Relaxed structures: Hg0.6875Cd0.3125S0.5Te0.5/MgSe0.3125Te0.6875 on Zn0.25Mg0.75Te(001)

Each layer is strained to the substrate's lattice, and an alloy is one quasirandom cell.

Bulk MgSe0.3125Te0.6875, strained in its (001) plane (16 Mg, 5 Se and 11 Te atoms), relaxed in r2SCAN+rVV10:
32
Lattice="8.9958 0 0 0 8.9958 0 0 0 12.3454" pbc="T T T"
Mg 0.001 4.522 0.81
Mg 4.474 4.499 0.847
Mg 0.139 8.994 0.905
Mg 4.36 8.992 0.907
Te 6.758 4.529 2.435
Se 2.237 8.961 2.436
Te 6.763 8.967 2.408
Te 2.221 4.503 2.456
Mg 2.141 2.113 3.896
Mg 6.884 2.25 3.993
Mg 2.24 6.846 3.97
Mg 6.771 6.747 4.104
Se 0.052 2.239 5.424
Te 4.472 2.262 5.402
Se 0.053 6.737 5.404
Se 4.459 6.745 5.376
Mg 0.026 8.973 6.742
Mg 0.136 4.499 6.793
Mg 4.492 8.878 6.827
Mg 4.365 4.63 6.889
Te 6.772 4.51 8.343
Se 2.223 4.524 8.361
Te 2.232 8.989 8.405
Te 6.778 8.984 8.374
Mg 2.228 2.386 9.86
Mg 2.225 6.632 9.882
Mg 6.721 2.25 9.992
Mg 6.77 6.746 9.997
Te 0.026 2.243 11.571
Te 4.433 2.24 11.576
Te 0.044 6.774 11.576
Te 4.458 6.752 11.565

A superlattice of the two layers (6 Cd, 18 Hg, 24 Mg, 14 S, 9 Se and 25 Te atoms), relaxed in r2SCAN:
96
Lattice="8.9958 0 0 0 8.9958 0 0 0 36.4068" pbc="T T T"
Hg 4.597 4.523 0.618
Hg 8.899 4.538 0.7
Hg 4.513 0 0.822
Hg -0.001 8.963 0.851
Te 2.273 4.518 2.239
S 6.729 4.494 2.15
S 2.262 8.993 2.201
S 6.746 8.99 2.201
Cd 6.632 6.73 3.46
Hg 6.747 2.253 3.58
Hg 2.247 2.11 3.69
Hg 2.32 6.919 3.754
S 4.552 2.2 5.014
S 8.944 2.191 5.021
S 4.584 6.804 5.044
Te 8.902 6.789 5.159
Cd 4.514 4.493 6.243
Cd 4.653 0.02 6.446
Hg 0.006 4.295 6.553
Cd 8.816 0.212 6.652
Te 2.293 0.049 8.069
S 6.674 0.086 8.062
Te 2.347 4.433 8.094
Te 6.662 4.452 8.102
Hg 6.746 6.933 9.515
Hg 6.615 2.116 9.726
Cd 2.235 6.748 9.704
Hg 2.434 2.221 9.886
S 4.572 2.169 11.345
Te 8.957 2.205 11.334
Te 4.553 6.784 11.321
Te 8.926 6.801 11.339
Hg 4.673 4.331 12.759
Hg 4.494 0.106 12.961
Hg 8.734 4.496 12.968
Hg 0.004 0.017 13.126
Te 2.282 4.462 14.298
S 6.682 0.045 14.412
S 2.307 0.057 14.4
S 6.641 4.445 14.481
Cd 6.562 6.782 15.697
Hg 2.396 6.857 15.81
Hg 2.279 2.177 15.913
Hg 6.696 2.182 15.905
Te 8.954 6.788 17.196
S 4.496 2.2 17.348
S 8.984 2.181 17.259
S 4.528 6.795 17.301
Mg 4.493 4.502 18.405
Mg 8.994 4.305 18.503
Mg 4.423 8.991 18.573
Mg 0.082 0.16 18.683
Te 2.262 4.5 20.075
Te 6.731 4.5 20.092
Se 2.262 8.993 20.099
Te 6.735 8.991 20.185
Mg 2.174 2.144 21.571
Mg 2.239 6.849 21.62
Mg 6.848 2.282 21.748
Mg 6.76 6.713 21.79
Se 0.066 2.26 23.123
Se 0.057 6.733 23.101
Se 4.448 6.729 23.09
Te 4.451 2.264 23.168
Mg 0.137 4.51 24.534
Mg 0.023 8.984 24.454
Mg 4.373 4.63 24.645
Mg 4.488 8.859 24.565
Se 2.227 4.519 26.125
Te 6.779 4.517 26.116
Te 6.782 8.974 26.129
Te 2.224 8.972 26.159
Mg 2.254 2.374 27.629
Mg 2.238 6.617 27.662
Mg 6.752 2.243 27.761
Mg 6.758 6.749 27.793
Te 0.053 2.244 29.367
Te 4.454 2.246 29.368
Te 0.049 6.739 29.369
Te 4.451 6.746 29.381
Mg 0.01 4.505 30.994
Mg 4.491 4.49 31.021
Mg 0.16 8.972 31.024
Mg 4.343 0.003 31.062
Te 6.772 8.962 32.508
Te 6.767 4.527 32.645
Se 2.227 8.966 32.623
Te 2.232 4.522 32.67
Mg 2.082 2.121 34.098
Mg 6.938 2.193 34.142
Mg 2.245 6.866 34.221
Mg 6.749 6.805 34.269
Te 4.507 2.19 35.505
Se 0.001 6.806 35.601
Se 4.497 6.813 35.589
Se 0.015 2.198 35.655
